Relaxed structures: I4/mmm MoSi2(001) on P-43m Cu3VSe4(100)

13 cells of MoSi2(001) on 4 of Cu3VSe4(100), with [2-30] along [001]; the film is strained by −3.8% and −3.8% in the plane and +2.0% along its normal. The learned potential PET-MAD placed the film on the substrate, for up to three pairs of terminations. DFT then relaxed up to 6 Å on each side of the interface, with the rest of the substrate held and the rest of the film rigid, and the same atoms of each slab alone.

The interface (48 Cu, 39 Mo, 64 Se, 78 Si and 16 V atoms), relaxed in r2SCAN+rVV10:
245
Lattice="0 11.0929 0 -11.0929 0 0 0 0 48" pbc="T T F"
Cu -8.329 2.769 7.311
Cu -2.782 8.315 7.311
Se -4.089 1.456 8.401
Se -1.466 4.08 8.404
Se -9.635 7.002 8.401
Se -7.012 9.626 8.404
Se -9.717 1.379 8.458
Se -6.934 4.156 8.458
Se -4.17 6.925 8.458
Se -1.387 9.703 8.458
Cu -2.82 0.016 9.793
Cu -5.531 2.723 9.792
V -2.777 2.768 9.767
Cu -0.021 2.81 9.795
Cu -2.738 5.523 9.792
Cu -8.366 5.563 9.793
Cu -11.078 8.27 9.792
V -8.323 8.315 9.767
Cu -5.568 8.357 9.795
Cu -8.285 11.07 9.792
V -8.325 2.768 9.853
V -2.778 8.314 9.853
Se -1.421 1.412 11.148
Se -4.135 4.123 11.147
Se -6.967 6.958 11.148
Se -9.681 9.669 11.147
Se -6.968 1.41 11.169
Se -9.681 4.126 11.169
Se -1.422 6.956 11.169
Se -4.134 9.673 11.169
Cu -8.32 2.773 12.575
Cu -2.773 2.773 12.575
Cu -8.32 8.32 12.575
Cu -2.773 8.32 12.575
Se -9.678 1.415 13.991
Se -4.131 1.415 13.991
Se -6.962 4.131 13.991
Se -1.415 4.131 13.991
Se -9.678 6.962 13.991
Se -4.131 6.962 13.991
Se -6.962 9.678 13.991
Se -1.415 9.678 13.991
Cu -8.32 0 15.349
Cu -2.773 0 15.349
V -8.32 2.773 15.349
Cu -5.546 2.773 15.349
V -2.773 2.773 15.349
Cu 0 2.773 15.349
Cu -8.32 5.546 15.349
Cu -2.773 5.546 15.349
V -8.32 8.32 15.349
Cu -5.546 8.32 15.349
V -2.773 8.32 15.349
Cu 0 8.32 15.349
Se -6.962 1.415 16.706
Se -1.415 1.415 16.706
Se -9.678 4.131 16.706
Se -4.131 4.131 16.706
Se -6.962 6.962 16.706
Se -1.415 6.962 16.706
Se -9.678 9.678 16.706
Se -4.131 9.678 16.706
Cu -8.32 2.773 18.122
Cu -2.773 2.773 18.122
Cu -8.32 8.32 18.122
Cu -2.773 8.32 18.122
Se -9.678 1.415 19.537
Se -4.131 1.415 19.537
Se -6.962 4.131 19.537
Se -1.415 4.131 19.537
Se -9.678 6.962 19.537
Se -4.131 6.962 19.537
Se -6.962 9.678 19.537
Se -1.415 9.678 19.537
Cu -8.32 0 20.895
Cu -2.773 0 20.895
V -8.32 2.773 20.895
Cu -5.546 2.773 20.895
V -2.773 2.773 20.895
Cu 0 2.773 20.895
Cu -8.32 5.546 20.895
Cu -2.773 5.546 20.895
V -8.32 8.32 20.895
Cu -5.546 8.32 20.895
V -2.773 8.32 20.895
Cu 0 8.32 20.895
Se -6.962 1.415 22.253
Se -1.415 1.415 22.253
Se -9.678 4.131 22.253
Se -4.131 4.131 22.253
Se -6.962 6.962 22.253
Se -1.415 6.962 22.253
Se -9.678 9.678 22.253
Se -4.131 9.678 22.253
Cu -2.874 2.68 23.657
Cu -8.233 2.852 23.655
Cu -2.849 8.253 23.655
Cu -8.209 8.424 23.656
Se -9.629 1.49 25.038
Se -1.488 4.09 24.98
Se -9.601 7.029 24.987
Se -1.455 9.625 25.033
Se -4.209 1.352 25.142
Se -6.907 4.227 25.116
Se -4.183 6.895 25.123
Se -6.874 9.761 25.138
Cu -11.074 2.868 26.289
Cu -0.009 8.26 26.297
Cu -8.312 0.093 26.428
V -2.733 2.686 26.422
V -8.364 2.917 26.408
Cu -2.762 5.468 26.429
Cu -8.324 5.652 26.433
V -2.72 8.204 26.407
V -8.353 8.438 26.421
Cu -2.757 11.032 26.428
Cu -5.528 2.818 26.506
Cu -5.554 8.309 26.52
Se -1.25 1.408 27.739
Se -9.777 4.296 27.735
Se -1.304 6.823 27.733
Se -9.836 9.724 27.741
Se -3.928 4.039 27.919
Se -7.157 7.089 27.922
Se -7.097 1.742 27.973
Se -3.977 9.382 27.983
Cu -3.254 0.518 28.899
Cu -7.828 10.617 28.896
Si -9.776 4.709 30.209
Si -1.286 6.466 30.204
Si -9.188 0.603 30.321
Si -4.779 1.398 30.313
Si -0.328 2.069 30.259
Si -7.202 2.991 30.333
Si -3.065 3.876 30.276
Si -5.53 5.582 30.259
Si -7.991 7.297 30.278
Si -3.851 8.178 30.33
Si -10.735 9.106 30.258
Si -6.287 9.774 30.313
Si -1.866 10.557 30.318
Mo -0.828 4.292 31.529
Mo -10.228 6.884 31.513
Mo -2.548 1.721 31.595
Mo -7.663 5.161 31.623
Mo -3.394 6.011 31.613
Mo -8.509 9.452 31.597
Mo -11.076 0.038 31.743
Mo -6.824 0.873 31.672
Mo -9.347 2.621 31.666
Mo -5.116 3.445 31.68
Mo -5.943 7.726 31.681
Mo -1.71 8.548 31.675
Mo -4.234 10.299 31.664
Si -4.681 1.324 32.929
Si -0.427 2.194 32.921
Si -2.947 3.864 32.91
Si -9.809 4.77 32.897
Si -5.528 5.586 32.925
Si -1.249 6.403 32.898
Si -8.11 7.309 32.911
Si -10.63 8.978 32.923
Si -6.375 9.847 32.93
Si -8.935 0.472 32.952
Si -7.234 3.02 32.957
Si -3.824 8.153 32.956
Si -2.125 10.699 32.95
Si -2.544 1.747 34.25
Si -0.834 4.306 34.249
Si -7.667 5.163 34.247
Si -3.39 6.009 34.248
Si -11.076 0.04 34.278
Si -6.801 0.892 34.258
Si -9.377 2.612 34.259
Si -5.095 3.455 34.257
Si -10.223 6.866 34.251
Si -5.963 7.717 34.257
Si -1.681 8.561 34.259
Si -8.513 9.426 34.25
Si -4.256 10.28 34.258
Mo -8.942 0.467 35.596
Mo -4.675 1.32 35.596
Mo -0.409 2.173 35.596
Mo -7.235 3.026 35.596
Mo -2.969 3.88 35.596
Mo -9.795 4.733 35.596
Mo -5.529 5.586 35.596
Mo -1.262 6.439 35.596
Mo -8.089 7.293 35.596
Mo -3.822 8.146 35.596
Mo -10.649 8.999 35.596
Mo -6.382 9.853 35.596
Mo -2.116 10.706 35.596
Si -11.074 0.039 36.9
Si -6.808 0.893 36.9
Si -2.541 1.746 36.9
Si -9.367 2.599 36.9
Si -5.101 3.453 36.9
Si -0.835 4.306 36.9
Si -7.661 5.159 36.9
Si -3.394 6.013 36.9
Si -10.221 6.866 36.9
Si -5.954 7.719 36.9
Si -1.688 8.572 36.9
Si -8.514 9.426 36.9
Si -4.248 10.279 36.9
Si -8.94 0.465 38.228
Si -4.674 1.319 38.228
Si -0.407 2.172 38.228
Si -7.234 3.025 38.228
Si -2.967 3.879 38.228
Si -9.794 4.732 38.228
Si -5.527 5.585 38.228
Si -1.261 6.439 38.228
Si -8.087 7.292 38.228
Si -3.821 8.145 38.228
Si -10.647 8.998 38.228
Si -6.38 9.852 38.228
Si -2.114 10.705 38.228
Mo -11.074 0.039 39.479
Mo -6.807 0.892 39.479
Mo -2.541 1.746 39.479
Mo -9.367 2.599 39.479
Mo -5.101 3.452 39.479
Mo -0.834 4.306 39.479
Mo -7.661 5.159 39.479
Mo -3.394 6.012 39.479
Mo -10.22 6.865 39.479
Mo -5.954 7.719 39.479
Mo -1.687 8.572 39.479
Mo -8.514 9.425 39.479
Mo -4.247 10.279 39.479
Si -8.938 0.468 40.821
Si -4.671 1.321 40.821
Si -0.405 2.174 40.821
Si -7.231 3.027 40.821
Si -2.964 3.881 40.821
Si -9.791 4.734 40.821
Si -5.524 5.587 40.821
Si -1.258 6.441 40.821
Si -8.084 7.294 40.821
Si -3.818 8.147 40.821
Si -10.644 9.001 40.821
Si -6.378 9.854 40.821
Si -2.111 10.707 40.821

The strained slab of I4/mmm MoSi2(001) alone (39 Mo and 78 Si atoms), relaxed in r2SCAN+rVV10:
117
Lattice="0 11.0929 0 -11.0929 0 0 0 0 24" pbc="T T F"
Si -8.924 0.459 6.713
Si -4.657 1.313 6.713
Si -0.391 2.166 6.713
Si -7.217 3.019 6.712
Si -2.95 3.872 6.712
Si -9.777 4.726 6.713
Si -5.511 5.579 6.713
Si -1.244 6.432 6.713
Si -8.07 7.286 6.713
Si -3.804 8.139 6.713
Si -10.63 8.992 6.713
Si -6.364 9.845 6.713
Si -2.097 10.699 6.713
Mo -11.057 0.033 8.055
Mo -6.79 0.886 8.055
Mo -2.524 1.739 8.055
Mo -9.35 2.592 8.055
Mo -5.084 3.446 8.055
Mo -0.817 4.299 8.055
Mo -7.644 5.152 8.055
Mo -3.377 6.006 8.055
Mo -10.204 6.859 8.055
Mo -5.937 7.712 8.055
Mo -1.671 8.566 8.055
Mo -8.497 9.419 8.055
Mo -4.23 10.272 8.055
Si -8.924 0.459 9.33
Si -4.657 1.313 9.33
Si -0.39 2.166 9.33
Si -7.217 3.019 9.33
Si -2.95 3.873 9.33
Si -9.777 4.726 9.33
Si -5.51 5.579 9.33
Si -1.244 6.432 9.33
Si -8.07 7.286 9.33
Si -3.804 8.139 9.33
Si -10.63 8.992 9.33
Si -6.364 9.846 9.33
Si -2.097 10.699 9.33
Si -11.056 0.033 10.657
Si -6.79 0.886 10.657
Si -2.523 1.74 10.657
Si -9.349 2.593 10.657
Si -5.083 3.446 10.657
Si -0.817 4.299 10.657
Si -7.643 5.153 10.657
Si -3.376 6.006 10.657
Si -10.203 6.859 10.657
Si -5.936 7.713 10.657
Si -1.67 8.566 10.657
Si -8.496 9.419 10.657
Si -4.23 10.273 10.657
Mo -8.923 0.46 12.001
Mo -4.656 1.313 12.001
Mo -0.39 2.166 12.001
Mo -7.216 3.019 12.001
Mo -2.95 3.873 12.001
Mo -9.776 4.726 12.001
Mo -5.51 5.579 12.001
Mo -1.243 6.433 12.001
Mo -8.069 7.286 12.001
Mo -3.803 8.139 12.001
Mo -10.629 8.993 12.001
Mo -6.363 9.846 12.001
Mo -2.096 10.699 12.001
Si -11.055 0.033 13.305
Si -6.788 0.886 13.305
Si -2.522 1.739 13.305
Si -9.348 2.592 13.305
Si -5.082 3.446 13.305
Si -0.815 4.299 13.305
Si -7.642 5.152 13.305
Si -3.375 6.006 13.305
Si -10.202 6.859 13.305
Si -5.935 7.712 13.305
Si -1.669 8.566 13.305
Si -8.495 9.419 13.305
Si -4.229 10.272 13.305
Si -8.921 0.459 14.633
Si -4.655 1.312 14.633
Si -0.388 2.165 14.633
Si -7.215 3.019 14.633
Si -2.948 3.872 14.633
Si -9.774 4.725 14.633
Si -5.508 5.578 14.633
Si -1.242 6.432 14.633
Si -8.068 7.285 14.633
Si -3.801 8.138 14.633
Si -10.628 8.992 14.633
Si -6.361 9.845 14.633
Si -2.095 10.698 14.633
Mo -11.055 0.032 15.884
Mo -6.788 0.886 15.884
Mo -2.522 1.739 15.884
Mo -9.348 2.592 15.884
Mo -5.081 3.445 15.884
Mo -0.815 4.299 15.884
Mo -7.641 5.152 15.884
Mo -3.375 6.005 15.884
Mo -10.201 6.859 15.884
Mo -5.935 7.712 15.884
Mo -1.668 8.565 15.884
Mo -8.495 9.418 15.884
Mo -4.228 10.272 15.884
Si -8.918 0.461 17.227
Si -4.652 1.314 17.227
Si -0.385 2.167 17.227
Si -7.212 3.021 17.227
Si -2.945 3.874 17.227
Si -9.772 4.727 17.227
Si -5.505 5.58 17.227
Si -1.239 6.434 17.227
Si -8.065 7.287 17.227
Si -3.799 8.14 17.227
Si -10.625 8.994 17.227
Si -6.358 9.847 17.227
Si -2.092 10.7 17.227
